Relaxed structures from a DFT study of Al(N(CH3)2)2Cp adsorbed on Al/Rh-terminated RhAl(110)

They can include metastable forms and reference structures, such as a clean host or a free molecule. Learned potentials proposed many of the starting structures, and made any amorphous part.

A slab (Al57C9H17N2Rh56), relaxed in rev-vdW-DF2 with the first 56 atoms held:
141
Lattice="14.6469 0 0 -4.8823 12.0831 0 0 0 25" pbc="T T F"
Al 3.662 0 6
Al 10.985 0 6
Rh 1.221 0.863 6
Rh 8.544 0.863 6
Al 6.103 1.726 6
Al 13.426 1.726 6
Rh 3.662 2.589 6
Rh 10.985 2.589 6
Al 1.221 3.452 6
Al 8.544 3.452 6
Rh -1.221 4.315 6
Rh 6.103 4.315 6
Al 3.662 5.178 6
Al 10.985 5.178 6
Rh 1.221 6.042 6
Rh 8.544 6.042 6
Al -1.221 6.905 6
Al 6.103 6.905 6
Rh 3.662 7.768 6
Rh 10.985 7.768 6
Al 1.221 8.631 6
Al 8.544 8.631 6
Rh -1.221 9.494 6
Rh 6.103 9.494 6
Al -3.662 10.357 6
Al 3.662 10.357 6
Rh 1.221 11.22 6
Rh 8.544 11.22 6
Al 0 0 8.114
Al 7.323 0 8.114
Rh 4.882 0.863 8.114
Rh 12.206 0.863 8.114
Al 2.441 1.726 8.114
Al 9.765 1.726 8.114
Rh 0 2.589 8.114
Rh 7.323 2.589 8.114
Al 4.882 3.452 8.114
Al 12.206 3.452 8.114
Rh 2.441 4.315 8.114
Rh 9.765 4.315 8.114
Al 0 5.178 8.114
Al 7.323 5.178 8.114
Rh -2.441 6.042 8.114
Rh 4.882 6.042 8.114
Al 2.441 6.905 8.114
Al 9.765 6.905 8.114
Rh 0 7.768 8.114
Rh 7.323 7.768 8.114
Al -2.441 8.631 8.114
Al 4.882 8.631 8.114
Rh 2.441 9.494 8.114
Rh 9.765 9.494 8.114
Al 0 10.357 8.114
Al 7.323 10.357 8.114
Rh -2.441 11.22 8.114
Rh 4.882 11.22 8.114
Al 3.659 -0.001 10.23
Al 10.982 -0.001 10.24
Rh 1.214 0.861 10.178
Rh 8.549 0.855 10.171
Al 6.098 1.74 10.239
Al 13.421 1.727 10.236
Rh 3.665 2.596 10.202
Rh 10.986 2.586 10.176
Al 1.219 3.452 10.231
Al 8.534 3.46 10.239
Rh -1.222 4.316 10.182
Rh 6.098 4.322 10.203
Al 3.663 5.165 10.238
Al 10.987 5.178 10.23
Rh 1.22 6.046 10.177
Rh 8.536 6.042 10.206
Al -1.215 6.907 10.239
Al 6.113 6.896 10.244
Rh 3.666 7.761 10.168
Rh 10.992 7.771 10.178
Al 1.226 8.633 10.238
Al 8.546 8.632 10.23
Rh -1.219 9.495 10.181
Rh 6.101 9.495 10.181
Al -3.659 10.359 10.235
Al 3.66 10.353 10.237
Rh 1.22 11.222 10.172
Rh 8.543 11.221 10.182
Rh 4.875 0.852 12.227
Rh 12.202 0.868 12.246
Rh -0.009 2.588 12.236
Rh 7.321 2.595 12.225
Rh 2.422 4.33 12.229
Rh 9.777 4.318 12.23
Rh -2.432 6.044 12.242
Rh 0.011 7.771 12.245
Rh 7.311 7.802 12.234
Rh 2.437 9.499 12.24
Rh 9.772 9.499 12.234
Rh -2.442 11.215 12.243
Rh 4.877 11.213 12.246
Rh 4.872 6.041 12.274
Al -0.001 0.002 12.418
Al 7.321 0.006 12.39
Al 2.437 1.714 12.362
Al 9.756 1.726 12.396
Al 12.2 3.456 12.419
Al -0.002 5.188 12.406
Al 2.466 6.916 12.422
Al 9.786 6.901 12.352
Al -2.429 8.632 12.421
Al 4.857 8.608 12.416
Al 0 10.36 12.419
Al 7.317 10.375 12.399
Al 4.874 3.431 12.734
Al 7.346 5.175 12.727
H 7.182 7.626 14.499
H 2.679 4.207 14.694
Al 5.293 5.461 14.685
N 4.719 3.562 14.774
N 7.26 5.491 14.755
H 6.456 2.361 15.035
H 8.794 6.967 14.961
H 2.906 2.485 15.101
C 7.705 6.857 15.115
H 7.933 3.526 15.237
C 3.322 3.497 15.252
H 4.1 8.576 15.352
H 4.935 1.563 15.451
C 5.478 2.523 15.504
H 9.13 4.804 15.482
C 8.058 4.556 15.583
H 3.252 6.104 15.937
C 4.52 7.903 16.1
C 4.269 6.461 16.158
H 7.477 7.08 16.17
H 3.256 3.734 16.33
H 5.617 2.79 16.567
H 7.778 4.63 16.648
C 5.343 8.249 17.146
H 5.738 9.245 17.345
C 4.951 6.002 17.374
H 4.917 4.988 17.771
C 5.62 7.074 17.927
H 6.255 7.041 18.811

A slab (Al57C9H17N2Rh56), relaxed in rev-vdW-DF2 with the first 56 atoms held:
141
Lattice="14.6469 0 0 -4.8823 12.0831 0 0 0 25" pbc="T T F"
Al 3.662 0 6
Al 10.985 0 6
Rh 1.221 0.863 6
Rh 8.544 0.863 6
Al 6.103 1.726 6
Al 13.426 1.726 6
Rh 3.662 2.589 6
Rh 10.985 2.589 6
Al 1.221 3.452 6
Al 8.544 3.452 6
Rh -1.221 4.315 6
Rh 6.103 4.315 6
Al 3.662 5.178 6
Al 10.985 5.178 6
Rh 1.221 6.042 6
Rh 8.544 6.042 6
Al -1.221 6.905 6
Al 6.103 6.905 6
Rh 3.662 7.768 6
Rh 10.985 7.768 6
Al 1.221 8.631 6
Al 8.544 8.631 6
Rh -1.221 9.494 6
Rh 6.103 9.494 6
Al -3.662 10.357 6
Al 3.662 10.357 6
Rh 1.221 11.22 6
Rh 8.544 11.22 6
Al 0 0 8.114
Al 7.323 0 8.114
Rh 4.882 0.863 8.114
Rh 12.206 0.863 8.114
Al 2.441 1.726 8.114
Al 9.765 1.726 8.114
Rh 0 2.589 8.114
Rh 7.323 2.589 8.114
Al 4.882 3.452 8.114
Al 12.206 3.452 8.114
Rh 2.441 4.315 8.114
Rh 9.765 4.315 8.114
Al 0 5.178 8.114
Al 7.323 5.178 8.114
Rh -2.441 6.042 8.114
Rh 4.882 6.042 8.114
Al 2.441 6.905 8.114
Al 9.765 6.905 8.114
Rh 0 7.768 8.114
Rh 7.323 7.768 8.114
Al -2.441 8.631 8.114
Al 4.882 8.631 8.114
Rh 2.441 9.494 8.114
Rh 9.765 9.494 8.114
Al 0 10.357 8.114
Al 7.323 10.357 8.114
Rh -2.441 11.22 8.114
Rh 4.882 11.22 8.114
Al 3.666 0 10.238
Al 11.002 -0.001 10.229
Rh 1.228 0.866 10.178
Rh 8.547 0.86 10.178
Al 6.11 1.724 10.238
Al 13.431 1.729 10.229
Rh 3.664 2.59 10.18
Rh 10.981 2.592 10.183
Al 8.546 3.446 10.237
Al 1.223 3.453 10.235
Rh -1.221 4.316 10.182
Rh 6.104 4.316 10.176
Al 3.659 5.178 10.231
Al 10.985 5.179 10.239
Rh 1.214 6.038 10.178
Rh 8.548 6.034 10.171
Al -1.228 6.904 10.237
Al 6.099 6.92 10.24
Rh 3.665 7.772 10.202
Rh 10.984 7.765 10.176
Al 1.216 8.629 10.23
Al 8.533 8.639 10.24
Rh -1.223 9.494 10.182
Rh 6.098 9.501 10.197
Al 3.657 10.341 10.228
Al -3.66 10.357 10.232
Rh 1.221 11.224 10.182
Rh 8.538 11.22 10.202
Rh 4.892 0.86 12.241
Rh 12.199 0.891 12.225
Rh 0.009 2.594 12.236
Rh 7.321 2.595 12.24
Rh 2.438 4.308 12.243
Rh 9.765 4.31 12.243
Rh 4.875 6.035 12.231
Rh 12.201 6.047 12.248
Rh -0.011 7.762 12.236
Rh 7.32 7.78 12.23
Rh 2.421 9.506 12.225
Rh 9.773 9.498 12.232
Rh -2.434 11.221 12.244
Rh 4.881 11.22 12.243
Al 2.452 1.723 12.422
Al 4.874 3.458 12.401
Al 12.204 3.467 12.4
Al -0.005 5.178 12.421
Al 7.323 5.197 12.378
Al 2.435 6.888 12.359
Al 9.758 6.907 12.399
Al -2.449 8.634 12.424
Al -0.007 10.361 12.403
Al -4.863 12.08 12.357
Al 9.752 1.69 12.46
Al 2.481 12.08 12.468
Al 4.878 8.611 12.727
Al 7.347 10.36 12.732
H 12.154 0.704 14.575
H 2.626 9.412 14.611
Al 5.248 10.696 14.612
N 4.669 8.8 14.782
N 7.23 10.655 14.784
H 8.83 12.044 15.043
H 6.439 1.418 15.149
H 6.38 7.573 15.109
H 2.863 7.704 15.076
H 8.638 2.998 15.161
C 3.258 8.727 15.211
H 7.877 8.66 15.166
C 7.736 11.984 15.185
C 7.449 1.096 15.403
C 8.618 1.937 15.411
H 4.838 6.82 15.516
H 9.062 9.91 15.547
C 5.399 7.77 15.554
C 7.986 9.665 15.585
C 9.689 1.196 15.864
C 2.924 11.925 15.85
H 10.687 1.584 16.045
H 2.239 11.099 16.019
C 4.369 11.899 16.099
H 12.406 0.105 16.251
H 3.151 8.992 16.279
H 5.521 8.06 16.613
H 7.666 9.664 16.643
H 4.749 11.36 16.982

A slab (Al57C9H17N2Rh56), relaxed in rev-vdW-DF2 with the first 56 atoms held:
141
Lattice="14.6469 0 0 -4.8823 12.0831 0 0 0 25" pbc="T T F"
Al 3.662 0 6
Al 10.985 0 6
Rh 1.221 0.863 6
Rh 8.544 0.863 6
Al 6.103 1.726 6
Al 13.426 1.726 6
Rh 3.662 2.589 6
Rh 10.985 2.589 6
Al 1.221 3.452 6
Al 8.544 3.452 6
Rh -1.221 4.315 6
Rh 6.103 4.315 6
Al 3.662 5.178 6
Al 10.985 5.178 6
Rh 1.221 6.042 6
Rh 8.544 6.042 6
Al -1.221 6.905 6
Al 6.103 6.905 6
Rh 3.662 7.768 6
Rh 10.985 7.768 6
Al 1.221 8.631 6
Al 8.544 8.631 6
Rh -1.221 9.494 6
Rh 6.103 9.494 6
Al -3.662 10.357 6
Al 3.662 10.357 6
Rh 1.221 11.22 6
Rh 8.544 11.22 6
Al 0 0 8.114
Al 7.323 0 8.114
Rh 4.882 0.863 8.114
Rh 12.206 0.863 8.114
Al 2.441 1.726 8.114
Al 9.765 1.726 8.114
Rh 0 2.589 8.114
Rh 7.323 2.589 8.114
Al 4.882 3.452 8.114
Al 12.206 3.452 8.114
Rh 2.441 4.315 8.114
Rh 9.765 4.315 8.114
Al 0 5.178 8.114
Al 7.323 5.178 8.114
Rh -2.441 6.042 8.114
Rh 4.882 6.042 8.114
Al 2.441 6.905 8.114
Al 9.765 6.905 8.114
Rh 0 7.768 8.114
Rh 7.323 7.768 8.114
Al -2.441 8.631 8.114
Al 4.882 8.631 8.114
Rh 2.441 9.494 8.114
Rh 9.765 9.494 8.114
Al 0 10.357 8.114
Al 7.323 10.357 8.114
Rh -2.441 11.22 8.114
Rh 4.882 11.22 8.114
Rh 1.233 0.839 10.209
Rh 8.545 0.853 10.178
Al 6.124 1.741 10.215
Al 13.424 1.731 10.239
Rh 3.664 2.588 10.165
Rh 10.989 2.587 10.186
Al 8.547 3.45 10.225
Al 1.232 3.456 10.238
Rh -1.22 4.32 10.181
Rh 6.096 4.315 10.182
Al 3.667 5.168 10.244
Al 10.988 5.176 10.24
Rh 1.222 6.047 10.174
Rh 8.548 6.043 10.182
Al -1.215 6.901 10.238
Al 6.099 6.9 10.238
Rh 3.664 7.766 10.173
Rh 10.982 7.769 10.181
Al 1.226 8.64 10.235
Al 8.535 8.628 10.239
Rh -1.237 9.512 10.197
Rh 6.101 9.493 10.182
Al 3.649 10.364 10.246
Rh 1.216 11.231 10.164
Rh 8.541 11.217 10.183
Al -1.249 12.068 10.238
Al 6.092 12.078 10.245
Al -3.658 10.359 10.271
Rh 4.899 0.89 12.193
Rh 12.2 0.86 12.249
Rh 0.008 2.595 12.235
Rh 7.328 2.576 12.209
Rh 2.461 4.32 12.242
Rh 9.762 4.307 12.239
Rh 4.881 6.024 12.244
Rh 12.208 6.032 12.248
Rh 0.005 7.776 12.235
Rh 7.314 7.765 12.249
Rh 2.445 9.514 12.241
Rh 9.744 9.483 12.243
Al -2.428 8.595 12.35
Al 0.038 10.389 12.349
Rh 4.843 11.222 12.257
Al 14.627 0.024 12.361
Al 9.742 1.704 12.393
Al 2.481 1.759 12.399
Al 12.209 3.446 12.419
Al 0.019 5.186 12.408
Al 7.308 5.166 12.369
Al 2.447 6.918 12.401
Al 9.756 6.887 12.414
Al 4.872 8.619 12.41
Al 7.284 10.357 12.415
Rh -2.439 11.21 12.402
Al 4.896 3.446 12.818
Al 7.278 -0.001 12.881
Al 5.17 1.151 14.578
H -3.708 10.289 14.6
C -3.03 11.127 14.784
N 6.918 0.219 14.924
N 5.086 3.124 14.872
H 7.19 3.459 14.867
H -1.109 10.049 14.909
C -1.648 10.992 14.992
H 8.3 1.834 15.086
H 2.982 3.346 15.138
H 1.073 10.402 15.1
C 1.435 0.287 15.407
H 0.413 0.665 15.427
C 6.296 3.76 15.434
H 3.938 4.81 15.45
H 6.217 4.861 15.357
H 2.798 10.399 15.499
H 8.933 0.258 15.599
C 8.037 0.904 15.607
C 3.922 3.713 15.572
C 1.867 10.987 15.583
C 3.738 0.093 15.715
C 2.521 0.871 15.996
H 6.432 3.496 16.498
H 2.491 1.781 16.588
H -0.506 11.931 16.581
H 7.785 1.137 16.657
H 3.944 3.481 16.652
H 1.624 11.105 16.655

A slab (Al57C9H17N2Rh56), relaxed in rev-vdW-DF2 with the first 56 atoms held:
141
Lattice="14.6469 0 0 -4.8823 12.0831 0 0 0 25" pbc="T T F"
Al 3.662 0 6
Al 10.985 0 6
Rh 1.221 0.863 6
Rh 8.544 0.863 6
Al 6.103 1.726 6
Al 13.426 1.726 6
Rh 3.662 2.589 6
Rh 10.985 2.589 6
Al 1.221 3.452 6
Al 8.544 3.452 6
Rh -1.221 4.315 6
Rh 6.103 4.315 6
Al 3.662 5.178 6
Al 10.985 5.178 6
Rh 1.221 6.042 6
Rh 8.544 6.042 6
Al -1.221 6.905 6
Al 6.103 6.905 6
Rh 3.662 7.768 6
Rh 10.985 7.768 6
Al 1.221 8.631 6
Al 8.544 8.631 6
Rh -1.221 9.494 6
Rh 6.103 9.494 6
Al -3.662 10.357 6
Al 3.662 10.357 6
Rh 1.221 11.22 6
Rh 8.544 11.22 6
Al 0 0 8.114
Al 7.323 0 8.114
Rh 4.882 0.863 8.114
Rh 12.206 0.863 8.114
Al 2.441 1.726 8.114
Al 9.765 1.726 8.114
Rh 0 2.589 8.114
Rh 7.323 2.589 8.114
Al 4.882 3.452 8.114
Al 12.206 3.452 8.114
Rh 2.441 4.315 8.114
Rh 9.765 4.315 8.114
Al 0 5.178 8.114
Al 7.323 5.178 8.114
Rh -2.441 6.042 8.114
Rh 4.882 6.042 8.114
Al 2.441 6.905 8.114
Al 9.765 6.905 8.114
Rh 0 7.768 8.114
Rh 7.323 7.768 8.114
Al -2.441 8.631 8.114
Al 4.882 8.631 8.114
Rh 2.441 9.494 8.114
Rh 9.765 9.494 8.114
Al 0 10.357 8.114
Al 7.323 10.357 8.114
Rh -2.441 11.22 8.114
Rh 4.882 11.22 8.114
Al 10.993 0.003 10.238
Rh 1.218 0.865 10.173
Rh 8.547 0.862 10.181
Al 6.096 1.729 10.238
Al 13.43 1.73 10.237
Rh 3.66 2.583 10.175
Rh 10.98 2.587 10.181
Al 1.215 3.463 10.244
Al 8.54 3.455 10.239
Rh -1.214 4.315 10.182
Rh 6.101 4.312 10.182
Al 3.648 5.176 10.24
Al 10.98 5.18 10.222
Rh 1.217 6.044 10.168
Rh 8.538 6.043 10.184
Al -1.239 6.89 10.219
Al 6.102 6.901 10.24
Rh 3.65 7.788 10.207
Rh 10.985 7.777 10.178
Al 1.245 8.644 10.241
Al 8.553 8.635 10.243
Rh -1.217 9.481 10.166
Rh 6.105 9.497 10.183
Al -3.65 10.349 10.246
Rh 1.234 11.205 10.195
Rh 8.545 11.222 10.181
Al -1.227 12.072 10.237
Al 3.659 10.355 10.267
Rh 4.876 0.854 12.237
Rh 12.213 0.866 12.247
Rh 0 2.604 12.243
Rh 7.319 2.599 12.248
Rh 2.419 4.312 12.243
Rh 9.764 4.323 12.237
Rh 4.87 6.038 12.237
Rh 12.198 6.049 12.206
Rh -0.022 7.74 12.207
Rh 7.327 7.771 12.248
Rh -2.447 11.198 12.243
Rh 4.902 11.232 12.243
Rh 9.796 9.492 12.253
Al 0.008 0.011 12.41
Al 7.31 0.034 12.351
Al 2.434 1.712 12.401
Al 9.772 1.743 12.414
Al 4.861 3.446 12.409
Al 12.218 3.461 12.367
Al 7.317 5.185 12.419
Al 2.395 6.877 12.413
Al 9.781 6.925 12.385
Al 4.9 8.612 12.363
Rh 2.438 9.505 12.369
Al -0.042 10.32 12.36
Al 7.359 10.357 12.416
Al -0.019 5.183 12.817
Al -2.413 8.624 12.872
Al -0.337 7.465 14.589
H 3.462 10.449 14.587
C 2.813 9.606 14.841
H 12.327 5.106 14.873
N -0.222 5.486 14.874
N -2.106 8.369 14.917
H 11.21 6.706 15.019
H 0.868 10.636 15.031
H 1.887 5.294 15.137
H -1.236 10.309 15.133
C 1.452 9.725 15.156
H -1.316 3.723 15.349
H 0.953 3.808 15.419
C -1.418 4.821 15.434
H 4.314 8.005 15.377
C 3.287 8.365 15.42
H 10.512 8.251 15.541
H -2.96 10.22 15.521
C 0.952 4.903 15.562
C 11.429 7.636 15.56
C -2.002 9.678 15.602
C 1.013 8.524 15.858
C 2.244 7.753 16.061
H -1.555 5.074 16.501
H 0.925 5.113 16.647
H 2.315 6.837 16.639
H -2.984 7.394 16.613
H 0.32 8.66 16.702
H -1.763 9.553 16.674

A slab (Al57C9H17N2Rh56), relaxed in rev-vdW-DF2 with the first 56 atoms held:
141
Lattice="14.6469 0 0 -4.8823 12.0831 0 0 0 25" pbc="T T F"
Al 3.662 0 6
Al 10.985 0 6
Rh 1.221 0.863 6
Rh 8.544 0.863 6
Al 6.103 1.726 6
Al 13.426 1.726 6
Rh 3.662 2.589 6
Rh 10.985 2.589 6
Al 1.221 3.452 6
Al 8.544 3.452 6
Rh -1.221 4.315 6
Rh 6.103 4.315 6
Al 3.662 5.178 6
Al 10.985 5.178 6
Rh 1.221 6.042 6
Rh 8.544 6.042 6
Al -1.221 6.905 6
Al 6.103 6.905 6
Rh 3.662 7.768 6
Rh 10.985 7.768 6
Al 1.221 8.631 6
Al 8.544 8.631 6
Rh -1.221 9.494 6
Rh 6.103 9.494 6
Al -3.662 10.357 6
Al 3.662 10.357 6
Rh 1.221 11.22 6
Rh 8.544 11.22 6
Al 0 0 8.114
Al 7.323 0 8.114
Rh 4.882 0.863 8.114
Rh 12.206 0.863 8.114
Al 2.441 1.726 8.114
Al 9.765 1.726 8.114
Rh 0 2.589 8.114
Rh 7.323 2.589 8.114
Al 4.882 3.452 8.114
Al 12.206 3.452 8.114
Rh 2.441 4.315 8.114
Rh 9.765 4.315 8.114
Al 0 5.178 8.114
Al 7.323 5.178 8.114
Rh -2.441 6.042 8.114
Rh 4.882 6.042 8.114
Al 2.441 6.905 8.114
Al 9.765 6.905 8.114
Rh 0 7.768 8.114
Rh 7.323 7.768 8.114
Al -2.441 8.631 8.114
Al 4.882 8.631 8.114
Rh 2.441 9.494 8.114
Rh 9.765 9.494 8.114
Al 0 10.357 8.114
Al 7.323 10.357 8.114
Rh -2.441 11.22 8.114
Rh 4.882 11.22 8.114
Al 10.986 0.006 10.237
Rh 1.224 0.859 10.175
Rh 8.535 0.903 10.218
Al 13.425 1.726 10.221
Rh 3.683 2.57 10.212
Rh 10.971 2.591 10.191
Al 1.218 3.454 10.228
Rh -1.221 4.315 10.181
Rh 6.119 4.285 10.21
Al 3.659 5.186 10.23
Al 10.992 5.179 10.222
Rh 1.21 6.049 10.175
Rh 8.549 6.032 10.171
Al -1.226 6.901 10.24
Al 6.107 6.912 10.226
Rh 3.66 7.771 10.168
Rh 10.985 7.765 10.182
Al 1.221 8.629 10.234
Al 8.546 8.626 10.235
Rh -1.221 9.49 10.181
Rh 6.107 9.496 10.167
Al -3.663 10.351 10.239
Al 3.663 10.357 10.225
Rh 1.201 11.244 10.193
Rh 8.558 11.208 10.169
Al -1.223 12.078 10.243
Al 6.109 1.731 10.294
Al 8.534 3.434 10.283
Rh 12.244 0.846 12.212
Rh -0.005 2.583 12.236
Rh 2.419 4.326 12.221
Rh 12.187 6.027 12.242
Rh 4.888 6.068 12.222
Rh -0.005 7.757 12.245
Rh 7.325 7.78 12.235
Rh 2.443 9.483 12.232
Rh 9.766 9.48 12.248
Rh -2.439 11.21 12.238
Rh 4.892 11.208 12.223
Al 2.412 1.736 12.346
Rh 9.736 4.304 12.275
Al 2.49 12.039 12.329
Rh 4.899 0.847 12.38
Al 12.187 3.441 12.388
Al 4.841 3.53 12.437
Al -0.017 5.166 12.416
Al 7.322 5.217 12.365
Al 2.441 6.909 12.402
Al 9.751 6.884 12.431
Al -2.449 8.615 12.412
Al 4.885 8.64 12.416
Al 0.014 10.322 12.384
Al 7.331 10.355 12.404
Al -4.876 12.07 12.414
Rh 7.278 2.577 12.502
Al 9.881 1.665 12.751
Al 8.893 3.563 14.436
C 5.696 1.003 14.475
C 4.308 1.334 14.585
C 6.49 2.25 14.617
H 6.098 0.04 14.799
N 9.861 1.9 14.813
H 3.534 0.62 14.87
C 4.223 2.762 14.88
C 5.495 3.296 14.904
H 8.392 0.365 15.014
H 8.191 6.366 14.991
H 11.57 3.16 15.057
H 3.297 3.31 15.055
H 5.752 4.331 15.131
H 11.901 1.414 15.24
H 5.169 11.936 15.349
H 7.3 2.17 15.354
C 11.165 2.211 15.444
C 9.336 0.687 15.471
N 8.491 4.492 15.932
C 8.151 5.902 15.989
H 7.126 6.064 16.386
H 11.046 2.318 16.537
H 9.177 0.849 16.552
H 8.847 6.462 16.646
H 8.711 2.827 17.218
C 8.424 3.887 17.249
H 7.4 3.944 17.675
H 9.1 4.394 17.966

A slab (Al57C9H17N2Rh56), relaxed in rev-vdW-DF2 with the first 56 atoms held:
141
Lattice="14.6469 0 0 -4.8823 12.0831 0 0 0 25" pbc="T T F"
Al 3.662 0 6
Al 10.985 0 6
Rh 1.221 0.863 6
Rh 8.544 0.863 6
Al 6.103 1.726 6
Al 13.426 1.726 6
Rh 3.662 2.589 6
Rh 10.985 2.589 6
Al 1.221 3.452 6
Al 8.544 3.452 6
Rh -1.221 4.315 6
Rh 6.103 4.315 6
Al 3.662 5.178 6
Al 10.985 5.178 6
Rh 1.221 6.042 6
Rh 8.544 6.042 6
Al -1.221 6.905 6
Al 6.103 6.905 6
Rh 3.662 7.768 6
Rh 10.985 7.768 6
Al 1.221 8.631 6
Al 8.544 8.631 6
Rh -1.221 9.494 6
Rh 6.103 9.494 6
Al -3.662 10.357 6
Al 3.662 10.357 6
Rh 1.221 11.22 6
Rh 8.544 11.22 6
Al 0 0 8.114
Al 7.323 0 8.114
Rh 4.882 0.863 8.114
Rh 12.206 0.863 8.114
Al 2.441 1.726 8.114
Al 9.765 1.726 8.114
Rh 0 2.589 8.114
Rh 7.323 2.589 8.114
Al 4.882 3.452 8.114
Al 12.206 3.452 8.114
Rh 2.441 4.315 8.114
Rh 9.765 4.315 8.114
Al 0 5.178 8.114
Al 7.323 5.178 8.114
Rh -2.441 6.042 8.114
Rh 4.882 6.042 8.114
Al 2.441 6.905 8.114
Al 9.765 6.905 8.114
Rh 0 7.768 8.114
Rh 7.323 7.768 8.114
Al -2.441 8.631 8.114
Al 4.882 8.631 8.114
Rh 2.441 9.494 8.114
Rh 9.765 9.494 8.114
Al 0 10.357 8.114
Al 7.323 10.357 8.114
Rh -2.441 11.22 8.114
Rh 4.882 11.22 8.114
Rh 1.218 0.858 10.176
Rh 8.554 0.863 10.217
Al 13.428 1.73 10.236
Rh 3.674 2.557 10.197
Rh 10.984 2.594 10.175
Al 1.21 3.451 10.232
Rh -1.224 4.313 10.179
Rh 6.128 4.289 10.197
Al 3.652 5.181 10.223
Al 10.989 5.184 10.242
Rh 1.208 6.045 10.169
Rh 8.552 6.042 10.176
Al -1.228 6.902 10.237
Al 6.108 6.904 10.226
Rh 3.638 7.796 10.189
Rh 10.987 7.774 10.18
Al 8.553 8.631 10.233
Rh -1.224 9.497 10.174
Rh 6.091 9.523 10.191
Al -3.661 10.359 10.238
Rh 1.217 11.211 10.217
Rh 8.546 11.226 10.172
Al 3.65 0 10.261
Al 10.988 0.001 10.253
Al 6.099 1.731 10.26
Al 8.549 3.464 10.261
Al 1.218 8.628 10.254
Al 3.667 10.35 10.298
Rh 12.21 0.875 12.241
Rh -0.01 2.588 12.246
Rh 2.419 4.305 12.229
Rh -2.439 6.046 12.248
Rh 4.88 6.049 12.218
Rh -0.013 7.76 12.241
Rh 7.333 7.777 12.232
Rh 9.774 9.5 12.245
Al 7.315 0.013 12.254
Al 9.787 1.771 12.338
Al 4.826 3.523 12.313
Rh 9.773 4.337 12.258
Al 4.912 8.595 12.31
Al -0.046 10.346 12.338
Rh -2.456 11.22 12.258
Al 14.641 0.007 12.426
Rh 4.912 0.887 12.4
Al 2.398 1.726 12.38
Rh 7.292 2.572 12.4
Al 12.217 3.472 12.434
Al -0.017 5.169 12.437
Al 7.332 5.221 12.378
Al 2.429 6.846 12.354
Al 9.778 6.925 12.434
Al -2.453 8.621 12.435
Rh 2.417 9.468 12.435
Al 7.379 10.351 12.354
Rh 4.914 11.234 12.434
C 5.095 1.871 14.406
C 6.309 2.728 14.406
Al 3.292 10.882 14.424
C 5.512 0.509 14.537
C 7.453 1.88 14.536
H 4.142 2.241 14.791
H 6.279 3.75 14.79
N 2.456 9.242 14.82
N 5.116 11.118 14.823
C 7.004 0.456 14.863
H 4.151 7.936 14.896
H 5.775 9.082 14.901
H 8.36 2.284 14.983
H -0.056 11.874 14.985
H 9.875 1.148 15.074
H 0.508 10.07 15.071
H 11.517 0.489 15.157
H 2.599 7.161 15.232
H 0.576 8.302 15.154
H 7.028 10.282 15.234
C 10.463 0.296 15.426
C 3.179 8.092 15.378
C 1.113 9.229 15.423
C 5.957 10.051 15.381
H 7.07 0.362 15.976
H 10.389 0.245 16.53
H 3.334 8.222 16.468
H 1.186 9.283 16.528
H 5.784 9.95 16.471
